Relaxed point defects in S5GaIn3Se (P3m1)

Each is one defect in a periodic cell, named by the atoms that it adds and removes. Nearby atoms may have rearranged, and its site needn't be the most stable one. Unless it was free, the lattice is the bulk crystal's, which may come from another functional.

Ga in place of one S atom (Ga8In21S34Se7, charge +5), relaxed in r2SCAN+rVV10:
70
Lattice="7.6074 6.5882 0 9.5092 -3.2941 0 3.8037 0 -18.1294" pbc="T T T"
Ga 7.597 2.205 -17.465
Ga 19.036 2.222 -17.401
Ga 9.483 -1.1 -17.31
Ga 13.326 -1.106 -17.252
Ga 11.386 2.194 -17.304
Ga 15.182 2.219 -17.323
Ga 13.282 5.507 -17.32
S 7.812 2.228 -15.225
S 9.331 -1.028 -15.051
S 15.092 2.251 -15.083
S 9.625 5.576 -15.112
S 11.384 1.997 -15.042
S 13.29 5.517 -15.039
S 13.379 -1.109 -14.94
In 17.098 1.174 -13.935
In 11.23 -2.03 -13.764
In 6.004 1.228 -13.799
In 11.454 4.161 -13.801
In 13.337 1.122 -13.259
In 15.172 4.382 -13.339
In 9.524 1.073 -13.183
S 15.419 0.042 -12.253
S 17.213 3.198 -12.271
S 9.434 3.478 -12.29
S 7.482 0.047 -12.151
S 11.461 -0.133 -12.11
S 13.203 3.396 -12.145
Ga 7.695 4.414 -10.665
S 5.728 -1.022 -9.357
S 11.551 2.198 -9.397
S 13.375 -1.092 -9.282
S 15.499 2.118 -9.272
S 9.453 5.439 -9.281
S 9.565 -1.025 -9.243
S 7.679 2.392 -9.239
In 13.384 1.099 -8.08
In 9.662 1.211 -8.089
In 11.524 4.366 -8.104
In 15.246 4.488 -8.134
In 11.469 -2.161 -8.037
In 5.739 1.116 -8.013
In 7.733 4.426 -7.56
Se 13.652 3.232 -6.373
Se 3.878 -0.002 -6.24
Se 7.679 0.064 -6.158
Se 9.803 3.24 -6.221
Se 5.82 3.254 -6.074
Se 17.345 3.355 -6.082
Se 11.515 0.046 -6.042
In 5.811 -0.993 -4.333
In 15.27 2.262 -4.252
In 9.592 -1.01 -4.18
In 7.603 2.206 -4.192
In 11.431 2.172 -4.159
In 3.813 2.258 -4.186
In 9.588 5.605 -4.201
S 7.654 -2.121 -3.052
S 11.532 4.444 -3.128
S 5.697 1.125 -2.975
S 13.393 1.182 -2.976
S 7.68 4.444 -3.049
S 11.459 -2.121 -2.914
S 9.507 1.17 -2.937
S 9.517 -3.257 -0.097
S 3.783 -0.031 -0.1
S 11.365 0.014 -0.072
S 5.731 3.311 -0.123
S 9.472 3.31 -0.055
S 13.299 3.298 -0.067
S 7.615 -0.027 0.001

Ga in place of one S atom (Ga8In21S34Se7, charge -1), loosely relaxed in r2SCAN+rVV10:
70
Lattice="7.6074 6.5882 0 9.5092 -3.2941 0 3.8037 0 -18.1294" pbc="T T T"
Ga 9.494 -1.124 -17.259
Ga 13.304 -1.124 -17.295
Ga 7.594 2.167 -17.267
Ga 11.39 2.168 -17.277
Ga 15.197 2.171 -17.276
Ga 19.006 2.17 -17.296
Ga 13.296 5.461 -17.289
S 9.499 -1.121 -15.058
S 13.297 -1.119 -15.089
S 7.604 2.165 -15.065
S 11.395 2.165 -15.078
S 15.213 2.17 -15.07
S 9.5 5.453 -15.09
S 13.319 5.466 -15.082
In 11.402 -2.209 -13.456
In 5.7 1.076 -13.457
In 13.305 1.077 -13.461
In 11.405 4.369 -13.468
In 9.504 1.08 -13.428
In 17.117 1.072 -13.444
In 15.203 4.363 -13.431
S 3.792 -0.018 -12.222
S 7.598 -0.02 -12.199
S 11.41 -0.009 -12.204
S 15.206 -0.015 -12.212
S 9.515 3.282 -12.197
S 13.292 3.268 -12.209
S 17.118 3.273 -12.208
S 5.691 -1.164 -9.394
S 13.28 -1.026 -9.379
S 7.612 2.22 -9.372
S 9.621 -1.105 -9.318
S 15.182 2.308 -9.319
S 9.484 5.423 -9.24
S 11.403 2.211 -9.079
In 5.671 1.072 -8.316
In 11.473 -2.219 -8.068
In 9.433 1.079 -8.06
In 7.519 4.398 -8.094
In 15.252 4.484 -8.088
In 13.381 1.099 -8.013
In 11.454 4.471 -7.949
Se 7.706 -0.029 -6.316
Se 3.831 0.087 -6.315
Se 5.729 3.464 -6.288
Se 17.157 3.329 -6.054
Se 11.461 -0.004 -5.977
Se 9.487 3.336 -6.003
Se 13.33 3.397 -5.992
Ga 5.698 1.094 -4.383
In 9.467 -1.099 -4.288
In 15.277 2.135 -4.279
In 11.403 2.219 -4.3
In 9.532 5.575 -4.264
In 13.078 -0.886 -3.978
In 7.889 2.341 -4.023
In 5.719 -1.4 -3.895
S 7.753 -2.319 -2.859
S 11.31 -2.209 -2.859
S 9.651 1.004 -2.876
S 13.323 1.305 -2.86
S 11.24 4.328 -2.86
S 7.651 4.506 -2.849
S 3.809 -0.024 -0.07
S 7.58 -0.026 -0.076
S 11.411 -0.03 -0.061
S 5.686 3.243 -0.085
S 9.489 3.256 -0.06
S 13.296 3.277 -0.055
S 7.598 6.555 -0.061

Ga in place of one S atom (Ga8In21S34Se7, charge +2, atomic moments summing to 0.6 μB), relaxed in r2SCAN+rVV10:
70
Lattice="7.6074 6.5882 0 9.5092 -3.2941 0 3.8037 0 -18.1294" pbc="T T T"
Ga 18.944 2.133 -17.566
Ga 13.161 5.526 -17.461
Ga 13.124 -1.214 -17.388
Ga 11.332 2.152 -17.392
Ga 9.398 -1.116 -17.324
Ga 7.488 2.162 -17.31
Ga 15.133 2.172 -17.31
S 19.067 2.26 -15.32
Ga 12.86 -2.399 -15.221
S 5.363 -0.654 -15.222
S 11.514 2.134 -15.155
S 9.575 -1.112 -15.092
S 7.542 2.241 -15.068
S 15.222 2.221 -15.063
In 9.583 1.163 -13.647
In 11.46 4.382 -13.623
In 17.178 1.152 -13.505
In 15.422 4.436 -13.437
In 13.417 1.305 -13.309
In 5.956 1.122 -13.094
In 11.554 -2.043 -12.762
S 9.585 3.359 -12.329
S 13.405 3.527 -12.254
S 15.264 0.093 -12.162
S 4.004 -0.088 -12.088
S 7.884 0.007 -12.142
S 11.488 0.279 -12.116
S 17.195 3.262 -12.1
S 7.622 2.201 -9.268
S 5.732 -1.093 -9.221
S 9.55 -1.102 -9.223
S 13.321 -1.11 -9.235
S 11.434 2.206 -9.247
S 15.218 2.198 -9.244
S 9.534 5.494 -9.235
In 11.43 -2.206 -7.973
In 5.728 1.109 -8.016
In 9.52 1.115 -8.041
In 13.317 1.095 -8.015
In 7.617 4.394 -8.033
In 11.426 4.391 -8.01
In 15.239 4.388 -8.013
Se 3.818 0.012 -6.109
Se 7.64 0.015 -6.124
Se 11.442 0.011 -6.1
Se 5.732 3.312 -6.135
Se 9.533 3.299 -6.119
Se 13.333 3.315 -6.105
Se 17.128 3.307 -6.102
In 5.713 -1.086 -4.258
In 3.806 2.221 -4.251
In 7.626 2.194 -4.271
In 9.521 -1.076 -4.24
In 11.419 2.214 -4.238
In 15.22 2.209 -4.25
In 9.515 5.512 -4.242
S 7.607 -2.177 -3.008
S 11.416 -2.173 -2.992
S 5.708 1.116 -3.025
S 9.514 1.12 -2.988
S 13.322 1.121 -2.988
S 7.61 4.386 -3.021
S 11.41 4.419 -3.002
S 17.013 3.196 -0.401
S 7.473 -0.03 -0.162
S 3.712 -0.01 -0.107
S 5.596 3.188 -0.15
S 9.443 3.283 -0.077
S 13.185 3.273 -0.139
S 11.275 -0.044 -0.022

Se in place of one In atom (Ga7In20S35Se8, charge +1), loosely relaxed in r2SCAN+rVV10:
70
Lattice="7.6074 6.5882 0 9.5092 -3.2941 0 3.8037 0 -18.1294" pbc="T T T"
Ga 9.479 -1.086 -17.29
Ga 13.287 -1.09 -17.288
Ga 7.611 2.206 -17.288
Ga 11.401 2.201 -17.332
Ga 15.201 2.176 -17.289
Ga 19.02 2.209 -17.286
Ga 13.311 5.483 -17.289
S 9.464 -1.081 -15.064
S 13.264 -1.084 -15.075
S 15.209 2.147 -15.064
S 7.627 2.215 -15.075
S 11.399 2.195 -15.114
S 13.323 5.438 -15.078
S 9.536 5.506 -15.061
In 11.391 -2.167 -13.519
In 13.256 1.066 -13.517
In 17.137 1.09 -13.506
In 9.491 1.153 -13.52
In 11.455 4.363 -13.516
In 15.194 4.357 -13.518
Se 5.692 1.087 -13.345
S 15.195 -0.17 -12.188
S 11.341 0.009 -12.216
S 3.949 0.086 -12.186
S 7.432 0.093 -12.185
S 13.341 3.247 -12.213
S 9.531 3.337 -12.209
S 17.116 3.297 -12.221
S 5.709 -1.114 -9.251
S 9.492 -1.105 -9.281
S 13.311 -1.111 -9.252
S 7.612 2.181 -9.254
S 11.418 2.178 -9.262
S 15.22 2.161 -9.28
S 9.526 5.486 -9.278
In 11.396 -2.201 -8.051
In 7.617 4.385 -8.055
In 5.704 1.086 -8.033
In 9.515 1.084 -8.041
In 13.315 1.087 -8.036
In 11.408 4.374 -8.042
In 15.215 4.364 -8.049
Se 17.137 3.286 -6.155
Se 3.817 -0.015 -6.122
Se 7.617 -0.002 -6.123
Se 11.411 -0.004 -6.128
Se 5.71 3.289 -6.121
Se 9.525 3.297 -6.128
Se 13.335 3.278 -6.13
In 5.718 -1.084 -4.255
In 9.521 -1.084 -4.257
In 3.819 2.21 -4.257
In 7.613 2.213 -4.259
In 11.419 2.213 -4.255
In 15.221 2.207 -4.262
In 9.524 5.502 -4.26
S 7.621 -2.183 -3.013
S 11.422 -2.18 -3.016
S 5.716 1.114 -3.005
S 9.513 1.116 -3.013
S 13.317 1.116 -3.011
S 7.615 4.416 -3.014
S 11.423 4.41 -3.008
S 3.789 0.004 -0.075
S 7.579 -0.008 -0.083
S 11.4 -0.015 -0.065
S 5.697 3.312 -0.085
S 9.515 3.281 -0.084
S 17.116 3.293 -0.059
S 13.3 3.291 -0.042

Se in place of one In atom (Ga7In20S35Se8, charge -1), relaxed in r2SCAN+rVV10:
70
Lattice="7.6074 6.5882 0 9.5092 -3.2941 0 3.8037 0 -18.1294" pbc="T T T"
Ga 9.498 -1.109 -17.281
Ga 13.301 -1.117 -17.28
Ga 7.596 2.183 -17.331
Ga 11.406 2.177 -17.304
Ga 15.2 2.187 -17.298
Ga 19.006 2.181 -17.28
Ga 13.298 5.468 -17.3
S 9.513 -1.114 -15.075
S 13.309 -1.125 -15.073
S 7.603 2.174 -15.117
S 11.414 2.173 -15.097
S 15.208 2.174 -15.091
S 9.503 5.469 -15.075
S 13.308 5.461 -15.093
In 5.706 1.076 -13.472
In 9.508 1.079 -13.476
In 13.316 1.078 -13.455
In 17.118 1.073 -13.469
In 11.408 4.369 -13.458
In 15.213 4.372 -13.466
In 11.413 -2.215 -13.429
S 3.813 -0.023 -12.204
S 7.605 -0.015 -12.225
S 11.412 -0.004 -12.205
S 15.222 -0.023 -12.215
S 9.507 3.268 -12.217
S 13.313 3.28 -12.215
S 17.108 3.272 -12.211
S 5.721 -1.12 -9.267
S 9.528 -1.105 -9.295
S 13.323 -1.126 -9.258
S 15.204 2.153 -9.299
S 9.46 5.418 -9.27
S 7.656 2.135 -9.225
S 11.452 2.26 -9.205
In 11.411 -2.266 -8.087
In 15.237 4.347 -8.103
In 5.715 1.065 -8.037
In 9.59 1.056 -8.022
In 13.318 1.065 -8.032
In 7.554 4.33 -8.014
In 11.404 4.474 -7.947
Se 3.791 0.046 -6.158
Se 5.738 3.427 -6.15
Se 17.129 3.49 -6.195
Se 7.525 0.105 -6.122
Se 11.354 0.15 -6.147
Se 9.477 3.404 -6.103
Se 13.347 3.352 -6.121
In 5.736 -1.091 -4.329
In 9.559 -1.034 -4.342
In 7.583 2.222 -4.328
In 11.407 2.204 -4.335
In 15.21 2.192 -4.316
In 9.537 5.513 -4.333
S 7.685 -2.185 -3.079
Se 3.801 2.198 -3.066
S 7.604 4.407 -3.058
S 11.428 4.424 -3.07
S 9.508 1.136 -3.044
S 11.205 -2.304 -2.882
S 5.876 0.996 -2.869
S 13.3 1.346 -2.868
S 3.796 -0.033 -0.086
S 7.609 -0.034 -0.072
S 11.387 -0.013 -0.083
S 5.708 3.283 -0.084
S 9.5 3.273 -0.099
S 13.306 3.29 -0.062
S 17.095 3.268 -0.064

Se in place of one Ga atom (Ga6In21S35Se8, charge +1), loosely relaxed in r2SCAN+rVV10:
70
Lattice="7.6074 6.5882 0 9.5092 -3.2941 0 3.8037 0 -18.1294" pbc="T T T"
Se 13.307 -1.1 -17.437
Ga 9.438 -1.048 -17.295
Ga 7.623 2.181 -17.28
Ga 11.379 2.238 -17.305
Ga 15.276 2.222 -17.282
Ga 18.977 2.168 -17.292
Ga 13.309 5.398 -17.282
S 13.314 -1.093 -15.365
S 9.522 -1.091 -15.074
S 7.571 2.182 -15.064
S 11.425 2.186 -15.086
S 15.214 2.177 -15.063
S 19.009 2.229 -15.075
S 13.306 5.5 -15.066
In 9.527 1.11 -13.475
In 17.115 1.087 -13.458
In 11.39 4.407 -13.487
In 15.21 4.397 -13.457
In 11.296 -2.252 -13.392
In 5.813 1.036 -13.368
In 13.317 1.23 -13.389
S 11.46 -0.015 -12.271
S 15.173 -0.018 -12.255
S 3.795 0.053 -12.27
S 9.511 3.3 -12.211
S 13.29 3.378 -12.158
S 7.688 -0.022 -12.147
S 17.054 3.258 -12.148
S 7.606 2.182 -9.254
S 11.413 2.172 -9.258
S 5.703 -1.109 -9.241
S 9.52 -1.114 -9.247
S 13.32 -1.115 -9.241
S 15.212 2.17 -9.235
S 9.518 5.478 -9.247
In 11.416 -2.209 -8.027
In 5.709 1.087 -8.023
In 9.506 1.088 -8.042
In 13.301 1.081 -8.025
In 7.613 4.376 -8.034
In 11.411 4.367 -8.032
In 15.217 4.38 -8.042
Se 3.814 -0.008 -6.099
Se 7.612 -0.016 -6.111
Se 11.42 -0.005 -6.118
Se 5.724 3.277 -6.094
Se 9.521 3.286 -6.116
Se 13.32 3.281 -6.113
Se 17.121 3.283 -6.111
In 9.515 -1.096 -4.259
In 3.801 2.213 -4.253
In 5.718 -1.097 -4.234
In 7.607 2.197 -4.244
In 11.421 2.21 -4.25
In 15.231 2.21 -4.249
In 9.516 5.5 -4.245
S 7.624 -2.185 -2.986
S 11.411 -2.179 -2.998
S 5.695 1.109 -2.993
S 9.515 1.105 -3.009
S 13.324 1.12 -3.001
S 7.616 4.396 -2.997
S 11.413 4.405 -2.996
S 11.664 0.133 -0.193
S 7.345 0.164 -0.205
S 7.604 6.281 -0.173
S 3.732 -0.012 -0.067
S 9.547 3.229 -0.065
S 5.667 3.302 -0.061
S 13.327 3.35 -0.068

Se in place of one Ga atom (Ga6In21S35Se8, charge -1), relaxed in r2SCAN+rVV10:
70
Lattice="7.6074 6.5882 0 9.5092 -3.2941 0 3.8037 0 -18.1294" pbc="T T T"
S 13.371 3.201 -18.111
S 9.475 3.311 -18.115
S 17.12 3.38 -18.117
Ga 15.303 2.098 -17.264
Ga 7.534 2.255 -17.275
Se 12.625 -1.439 -17.177
Ga 9.383 -1.018 -17.23
Ga 18.991 2.203 -17.247
Ga 11.369 2.298 -17.227
Ga 13.312 5.38 -17.231
S 13.177 -1.13 -15.07
S 9.467 -1.065 -15.011
S 7.572 2.185 -15.034
S 11.402 2.215 -15.007
S 15.203 2.196 -15.027
S 19.006 2.205 -15.022
S 13.29 5.48 -15.01
In 17.094 1.11 -13.462
In 11.4 -2.181 -13.414
In 5.745 1.072 -13.42
In 9.489 1.116 -13.432
In 13.29 1.172 -13.401
In 11.384 4.406 -13.412
In 15.214 4.403 -13.426
S 3.817 0.024 -12.162
S 11.405 0.036 -12.16
S 15.172 -0.005 -12.204
S 9.475 3.315 -12.157
S 17.113 3.299 -12.157
S 7.622 0.004 -12.129
S 13.31 3.339 -12.13
S 5.734 -1.108 -9.293
S 9.536 -1.115 -9.3
S 13.336 -1.12 -9.311
S 7.64 2.179 -9.316
S 11.451 2.178 -9.317
S 15.243 2.174 -9.315
S 9.541 5.478 -9.303
In 11.438 -2.211 -8.091
In 5.734 1.093 -8.1
In 9.544 1.091 -8.116
In 13.341 1.076 -8.101
In 7.635 4.375 -8.104
In 11.437 4.369 -8.091
In 15.24 4.365 -8.097
Se 3.839 0.029 -6.166
Se 7.654 0.029 -6.165
Se 11.465 0.028 -6.176
Se 5.775 3.313 -6.198
Se 9.587 3.312 -6.186
Se 13.376 3.328 -6.181
Se 17.159 3.319 -6.165
In 5.762 -1.098 -4.284
In 9.553 -1.098 -4.278
In 3.833 2.203 -4.3
In 7.646 2.176 -4.306
In 11.447 2.192 -4.282
In 15.28 2.206 -4.294
In 9.561 5.493 -4.281
S 5.723 1.111 -3.058
S 13.379 1.123 -3.08
S 7.66 4.37 -3.073
S 7.656 -2.19 -3.026
S 1.938 1.103 -3.041
S 9.542 1.101 -3.041
S 11.462 4.396 -3.049
S 11.643 0.125 -0.17
S 7.265 0.234 -0.07
S 7.635 6.181 -0.123
S 3.681 0.007 -0.009

S in place of one In atom (Ga7In20S36Se7, charge +1), loosely relaxed in r2SCAN+rVV10:
70
Lattice="7.6074 6.5882 0 9.5092 -3.2941 0 3.8037 0 -18.1294" pbc="T T T"
Ga 11.404 2.21 -17.351
Ga 9.47 -1.074 -17.297
Ga 13.275 -1.081 -17.257
Ga 7.619 2.22 -17.258
Ga 15.207 2.169 -17.296
Ga 19.042 2.218 -17.291
Ga 13.312 5.473 -17.255
S 9.451 -1.059 -15.066
S 13.306 -1.115 -15.053
S 15.208 2.133 -15.066
S 7.576 2.207 -15.052
S 11.408 2.201 -15.134
S 9.562 5.521 -15.061
S 13.335 5.497 -15.051
In 11.398 -2.132 -13.565
In 13.243 1.023 -13.555
In 17.163 1.085 -13.56
In 9.468 1.201 -13.569
In 11.507 4.371 -13.555
In 15.177 4.353 -13.567
S 5.692 1.094 -13.021
S 17.123 3.305 -12.26
S 11.298 0.028 -12.232
S 13.363 3.213 -12.229
S 9.559 3.372 -12.226
S 15.194 -0.262 -12.121
S 4.037 0.136 -12.114
S 7.347 0.15 -12.113
S 9.483 -1.105 -9.277
S 11.414 2.178 -9.256
S 15.221 2.162 -9.276
S 9.53 5.489 -9.274
S 5.705 -1.117 -9.223
S 13.305 -1.109 -9.219
S 7.618 2.187 -9.227
In 11.382 -2.202 -8.037
In 5.707 1.087 -8.009
In 9.519 1.078 -8.027
In 13.313 1.099 -8.026
In 7.619 4.396 -8.05
In 11.402 4.37 -8.026
In 15.216 4.361 -8.032
Se 17.136 3.288 -6.152
Se 3.819 -0.008 -6.11
Se 7.616 0.004 -6.103
Se 11.401 0.005 -6.118
Se 5.704 3.296 -6.11
Se 9.531 3.303 -6.118
Se 13.345 3.277 -6.125
In 7.606 2.215 -4.252
In 5.718 -1.085 -4.24
In 9.525 -1.083 -4.245
In 3.82 2.214 -4.249
In 11.42 2.218 -4.245
In 15.214 2.205 -4.25
In 9.524 5.502 -4.249
S 7.625 -2.184 -3.007
S 11.426 -2.18 -3.009
S 5.712 1.112 -2.993
S 9.51 1.12 -3.01
S 13.31 1.118 -2.997
S 7.613 4.42 -3.007
S 11.423 4.413 -2.994
S 9.521 -3.288 -0.05
S 3.783 0.015 -0.057
S 7.576 -0.004 -0.08
S 11.396 -0.016 -0.052
S 5.698 3.322 -0.084
S 9.523 3.286 -0.083
S 13.309 3.295 -0.029

S in place of one In atom (Ga7In20S36Se7, charge -1), loosely relaxed in r2SCAN+rVV10:
70
Lattice="7.6074 6.5882 0 9.5092 -3.2941 0 3.8037 0 -18.1294" pbc="T T T"
Ga 9.503 -1.11 -17.309
Ga 13.309 -1.105 -17.319
Ga 7.603 2.194 -17.3
Ga 11.407 2.177 -17.32
Ga 15.207 2.193 -17.301
Ga 19.012 2.193 -17.323
Ga 13.302 5.487 -17.327
S 9.523 -1.095 -15.099
S 13.327 -1.101 -15.11
S 7.623 2.189 -15.092
S 11.424 2.17 -15.114
S 15.229 2.187 -15.093
S 9.512 5.49 -15.12
S 13.334 5.492 -15.121
In 11.431 -2.2 -13.492
In 5.724 1.103 -13.473
In 13.331 1.105 -13.47
In 17.143 1.092 -13.464
In 11.442 4.4 -13.543
In 15.239 4.384 -13.48
In 9.531 1.101 -13.445
S 3.822 -0.004 -12.253
S 9.572 3.322 -12.26
S 7.62 -0.01 -12.23
S 11.441 -0.012 -12.219
S 15.229 0.008 -12.224
S 13.322 3.318 -12.24
S 17.142 3.296 -12.228
S 7.829 2.281 -9.569
S 11.525 2.083 -9.261
S 15.116 2.31 -9.276
S 13.476 -1.341 -9.216
S 9.509 -1.083 -9.232
S 5.557 -0.93 -9.197
S 9.49 5.511 -9.211
In 7.498 4.296 -8.3
S 5.391 0.872 -8.18
In 9.439 1.187 -8.127
In 11.336 4.286 -8.014
In 11.369 -2.208 -7.927
In 13.392 1.04 -7.935
In 15.245 4.462 -7.897
Se 5.842 3.419 -6.157
Se 7.651 0.025 -6.054
Se 11.536 0.006 -6.142
Se 9.599 3.205 -6.118
Se 13.332 3.364 -6.126
Se 17.112 3.384 -6.098
Se 3.633 -0.092 -5.936
In 9.43 -1.104 -4.254
In 3.739 2.178 -4.256
In 11.386 2.229 -4.251
In 15.228 2.182 -4.312
In 5.703 -1.077 -4.236
In 7.614 2.196 -4.239
In 9.568 5.556 -4.098
S 7.573 -2.232 -2.967
S 5.682 1.149 -2.989
S 9.512 1.099 -2.98
S 13.315 1.113 -3.04
S 7.638 4.41 -3.004
S 11.344 -2.099 -2.898
S 11.459 4.379 -2.899
S 3.803 -0.005 -0.097
S 7.599 -0.022 -0.111
S 11.412 -0.002 -0.087
S 5.702 3.28 -0.098
S 9.505 3.282 -0.097
S 13.302 3.279 -0.096
S 17.11 3.283 -0.112

S in place of one Ga atom (Ga6In21S36Se7, charge +1), relaxed in r2SCAN+rVV10:
70
Lattice="7.6074 6.5882 0 9.5092 -3.2941 0 3.8037 0 -18.1294" pbc="T T T"
Ga 9.454 -1.015 -17.338
S 13.312 -1.049 -17.348
Ga 7.591 2.21 -17.315
Ga 11.367 2.242 -17.341
Ga 15.26 2.24 -17.319
Ga 18.996 2.212 -17.331
Ga 13.283 5.438 -17.321
S 13.315 -1.041 -15.453
S 9.531 -1.07 -15.107
S 7.543 2.203 -15.09
S 11.429 2.198 -15.115
S 15.196 2.191 -15.092
S 19.009 2.277 -15.104
S 13.294 5.546 -15.094
In 9.525 1.136 -13.531
In 17.111 1.11 -13.506
In 11.383 4.437 -13.539
In 15.202 4.425 -13.515
In 11.269 -2.234 -13.373
In 13.317 1.277 -13.367
In 5.827 1.053 -13.333
S 11.456 0.013 -12.294
S 15.174 0.012 -12.267
S 3.786 0.078 -12.289
S 9.507 3.323 -12.257
S 7.712 -0.01 -12.166
S 17.021 3.27 -12.17
S 13.283 3.432 -12.18
S 11.411 2.157 -9.254
S 5.705 -1.124 -9.227
S 9.522 -1.133 -9.234
S 13.324 -1.131 -9.223
S 7.608 2.165 -9.242
S 15.212 2.156 -9.223
S 9.52 5.465 -9.239
In 11.416 -2.226 -8.008
In 5.713 1.07 -8.006
In 9.508 1.07 -8.032
In 13.299 1.068 -8.016
In 11.41 4.35 -8.021
In 7.616 4.361 -8.028
In 15.218 4.364 -8.025
Se 3.838 -0.024 -6.087
Se 7.632 -0.033 -6.097
Se 11.44 -0.02 -6.108
Se 5.744 3.26 -6.072
Se 9.546 3.273 -6.111
Se 13.342 3.26 -6.103
Se 17.145 3.266 -6.103
In 5.725 -1.114 -4.221
In 9.521 -1.111 -4.243
In 3.807 2.195 -4.238
In 7.61 2.178 -4.232
In 11.43 2.191 -4.239
In 15.229 2.192 -4.233
In 9.525 5.486 -4.234
S 7.627 -2.2 -2.978
S 1.908 1.1 -2.99
S 5.699 1.089 -2.975
S 9.52 1.095 -3.004
S 13.324 1.099 -2.98
S 7.621 4.383 -2.991
S 11.419 4.387 -2.989
S 11.594 0.132 -0.196
S 7.379 0.167 -0.231
S 7.602 6.345 -0.199
S 3.729 0.013 -0.084
S 5.653 3.328 -0.069
S 9.53 3.255 -0.081
S 13.319 3.369 -0.086

S in place of one Ga atom (Ga6In21S36Se7, charge -1), relaxed in r2SCAN+rVV10:
70
Lattice="7.6074 6.5882 0 9.5092 -3.2941 0 3.8037 0 -18.1294" pbc="T T T"
S 11.143 0.142 -18.05
S 13.375 3.204 -18.125
Ga 15.304 2.077 -17.292
Ga 7.635 2.213 -17.287
Ga 19.107 2.233 -17.291
Ga 13.221 5.436 -17.295
Ga 9.359 -1.128 -17.208
Ga 11.385 2.316 -17.237
S 13.062 -0.394 -17.109
S 13.113 -0.948 -15.166
S 7.585 2.155 -15.051
S 15.217 2.163 -15.063
S 18.992 2.199 -15.052
S 9.452 -1.11 -14.994
S 11.369 2.219 -15.022
S 13.298 5.472 -15.049
In 13.279 1.082 -13.463
In 17.085 1.064 -13.487
In 11.38 4.383 -13.477
In 11.311 -2.251 -13.413
In 5.769 1.023 -13.429
In 9.485 1.088 -13.406
In 15.18 4.347 -13.433
S 15.18 -0.064 -12.225
S 3.79 0.025 -12.239
S 11.386 -0.041 -12.172
S 9.477 3.299 -12.173
S 13.276 3.268 -12.177
S 7.615 -0.053 -12.122
S 17.061 3.23 -12.143
S 5.706 -1.121 -9.292
S 9.518 -1.134 -9.284
S 13.319 -1.138 -9.301
S 7.626 2.165 -9.306
S 11.43 2.151 -9.304
S 15.227 2.156 -9.303
S 9.532 5.459 -9.287
In 11.423 -2.227 -8.08
In 5.721 1.079 -8.09
In 9.522 1.071 -8.088
In 13.327 1.057 -8.085
In 11.426 4.342 -8.077
In 7.62 4.36 -8.089
In 15.215 4.353 -8.093
Se 7.636 0.04 -6.15
Se 11.431 0.039 -6.162
Se 5.742 3.33 -6.181
Se 9.562 3.329 -6.162
Se 13.35 3.348 -6.176
Se 17.139 3.323 -6.151
Se 3.832 0.049 -6.142
In 5.739 -1.111 -4.264
In 9.542 -1.113 -4.252
In 3.833 2.182 -4.274
In 7.634 2.166 -4.281
In 11.43 2.182 -4.27
In 15.274 2.201 -4.277
In 9.539 5.483 -4.259
S 13.368 1.115 -3.079
S 7.643 4.354 -3.052
S 7.637 -2.196 -3.016
S 1.935 1.092 -3.02
S 5.729 1.089 -3.017
S 9.534 1.085 -3.018
S 11.441 4.381 -3.03
S 11.77 0.093 -0.226
S 7.636 6.361 -0.135
S 3.741 -0.028 -0.014
S 5.718 3.327 -0.022
S 13.358 3.339 -0.009
